Relaxed structures from a DFT study of the aqueous oxidation of the Si-H bond of Si(OH)3-H by H2O2; 3 further explicit waters, multistep oxidation

They can include metastable forms and fragments. Learned potentials proposed many of the starting structures.

The reactants' complex (12 H, 8 O and 1 Si atoms, singlet), relaxed in B3LYP-D4 in a continuum of water:
21
pbc="F F F"
O 0.234 0.886 2.342
Si 1.204 1.67 1.288
O 0.404 2.547 0.169
O 2.131 0.582 0.433
H 2.044 2.588 2.07
O -1.467 -1.005 1.448
O -2.553 -0.482 0.661
O -1.237 0.933 -1.253
O -0.287 -2.718 -0.197
O 0.879 -0.716 -1.663
H -0.395 0.195 2.001
H 2.626 -0.084 0.936
H -1.755 1.228 -2.018
H -1.049 -1.695 0.848
H -2.095 0.07 -0.03
H 0.154 -2.092 -0.821
H -0.541 0.32 -1.602
H -0.244 2.069 -0.41
H -0.917 -3.218 -0.739
H 1.414 -0.814 -2.466
H 1.451 -0.264 -0.999

The products' complex (12 H, 8 O and 1 Si atoms, singlet), relaxed in B3LYP-D4 in a continuum of water:
21
pbc="F F F"
O -0.57 1.069 1.735
Si -0.167 -0.493 1.911
O -1.158 -1.545 1.172
O -0.25 -0.913 3.493
H 1.819 -1.486 1.385
O -1.03 -1.799 -1.477
O 1.385 -0.619 1.344
O -1.607 1.936 -0.559
O 0.05 0.584 -2.256
O 2.336 0.78 -0.839
H -0.968 1.391 0.877
H -1.102 -1.652 0.18
H 0.221 -0.37 4.142
H -0.447 -2.524 -1.749
H 0.934 0.698 -1.814
H -2.512 1.613 -0.682
H -1.073 1.483 -1.258
H -0.611 -0.979 -1.837
H 0.176 0.819 -3.188
H 2.533 1.688 -0.561
H 2.043 0.319 -0.019

An intermediate (12 H, 8 O and 1 Si atoms, singlet), relaxed in B3LYP-D4 in a continuum of water:
21
pbc="F F F"
O -1.037 -0.439 1.408
Si -1.638 0.208 -0.029
O -2.538 1.43 0.807
O -0.629 1.262 -0.898
H -2.794 -0.352 -0.767
O -0.612 -1.2 -0.815
O -0.692 -1.136 -2.253
O 1.802 -1.357 -0.368
O 1.412 -1.367 2.196
O 2.098 1.105 -1.13
H -1.439 -0.027 2.187
H -3.304 1.764 0.318
H -0.893 2.191 -0.827
H 0.729 -1.333 -0.569
H -0.398 -0.222 -2.441
H 1.835 -1.385 0.645
H 2.088 -0.421 -0.636
H 0.509 -1.007 2.003
H 1.865 -0.674 2.701
H 1.123 1.255 -1.039
H 2.513 1.706 -0.493

An intermediate (12 H, 8 O and 1 Si atoms, singlet), relaxed in B3LYP-D4 in a continuum of water:
21
pbc="F F F"
O 0.246 -0.442 -0.416
Si -0.85 -0.386 0.846
O 0.673 -0.467 2.094
O -1.248 -1.864 1.502
H -1.099 0.912 1.503
O -2.737 -1.28 -0.864
O -2.328 -0.124 -0.074
O 2.264 1.597 2.049
O 2.266 1.417 -0.652
O -1.014 -0.596 -2.892
H -0.148 -0.46 -1.316
H 1.243 -1.252 2.033
H -2.013 -2.272 1.068
H 2.329 1.693 1.063
H -2.265 -1.119 -1.717
H 1.826 2.404 2.362
H 1.286 0.342 2.113
H 1.902 2.17 -1.141
H 1.535 0.753 -0.621
H -1.183 0.214 -3.4
H -0.685 -1.242 -3.537
